Relaxed crystal structures

ZrCuBe (P63/mmc), relaxed in r2SCAN:
{"group": "P6_3/mmc", "cell": {"a": 3.971, "c": 6.442}, "sites": [["Zr", "2a", 0, 0, 0], ["Cu", "2c", "1/3", "2/3", 0.25], ["Be", "2d", "1/3", "2/3", 0.75]]}

YCuC (P63/mmc), relaxed in r2SCAN:
{"group": "P6_3/mmc", "cell": {"a": 3.645, "c": 7.219}, "sites": [["Y", "2a", 0, 0, 0], ["Cu", "2c", "1/3", "2/3", 0.25], ["C", "2d", "1/3", "2/3", 0.75]]}
